Relaxed surfaces of TaAgBi2Te2O10 (P-1)

Miller indices refer to the conventional cell with roughly a = 5.9 Å, b = 6.6 Å, c = 6.7 Å, alpha = 88.8°, beta = 112.5°, gamma = 87.4°. A slab's termination, or an adsorbate's site, needn't be the most stable one. Unless it was free, the lattice is the bulk crystal's, which may come from another functional.

A (110) slab (2 Ag, 4 Bi, 20 O, 2 Ta and 4 Te atoms), relaxed in r2SCAN with the first 16 atoms held:
32
Lattice="6.6615 0 0 -2.3395 8.179 0 0 0 24.5264" pbc="T T F"
O -0.828 7.125 6.328
Te 2.729 0.342 6.44
O 1.892 7.546 7.038
Bi -1.408 5.54 7.815
O 2.779 4.969 7.874
O 2.252 1.196 8.017
Ta 2.304 6.517 8.697
O 4.195 7.056 8.766
O 0.304 6.239 9.019
Ag 3.974 2.335 9.117
O 4.175 0.073 9.827
O 4.916 4.265 9.837
Bi -0.392 8.065 10.196
O -0.288 1.744 10.446
Te 0.654 3.338 10.587
O 2.559 5.706 10.648
O 2.235 2.575 11.375
Te 4.14 4.942 11.438
O -1.577 6.534 11.577
Bi 5.182 0.218 11.832
O 2.957 0.033 12.201
O -0.121 4.015 12.19
Ag 0.826 5.948 12.906
O 4.49 2.047 13.006
O 0.597 1.23 13.262
Ta 2.488 1.77 13.331
O 2.54 7.091 14.014
O 2.017 3.322 14.146
Bi -0.463 2.748 14.21
O 2.9 0.743 14.989
Te 2.062 7.946 15.589
O 5.619 1.164 15.699

A (110) slab (2 Ag, 4 Bi, 20 O, 2 Ta and 4 Te atoms), relaxed in HSE06+D4 with the first 16 atoms held:
32
Lattice="6.6615 0 0 -2.3395 8.179 0 0 0 24.5264" pbc="T T F"
O -0.828 7.125 6.328
Te 2.729 0.342 6.44
O 1.892 7.546 7.038
Bi -1.408 5.54 7.815
O 2.779 4.969 7.874
O 2.252 1.196 8.017
Ta 2.304 6.517 8.697
O 4.195 7.056 8.766
O 0.304 6.239 9.019
Ag 3.974 2.335 9.117
O 4.175 0.073 9.827
O 4.916 4.265 9.837
Bi -0.392 8.065 10.196
O -0.288 1.744 10.446
Te 0.654 3.338 10.587
O 2.559 5.706 10.648
O 2.231 2.591 11.364
Te 4.14 4.952 11.417
O -1.577 6.533 11.553
Bi 5.176 0.22 11.799
O 2.965 0.044 12.165
O -0.122 4.01 12.172
Ag 0.775 5.965 12.898
O 4.496 2.036 12.974
O 0.609 1.242 13.227
Ta 2.49 1.779 13.304
O 2.543 7.084 13.973
O 2.051 3.311 14.137
Bi -0.476 2.726 14.166
O 2.905 0.717 14.94
Te 2.064 7.938 15.533
O 5.611 1.152 15.641
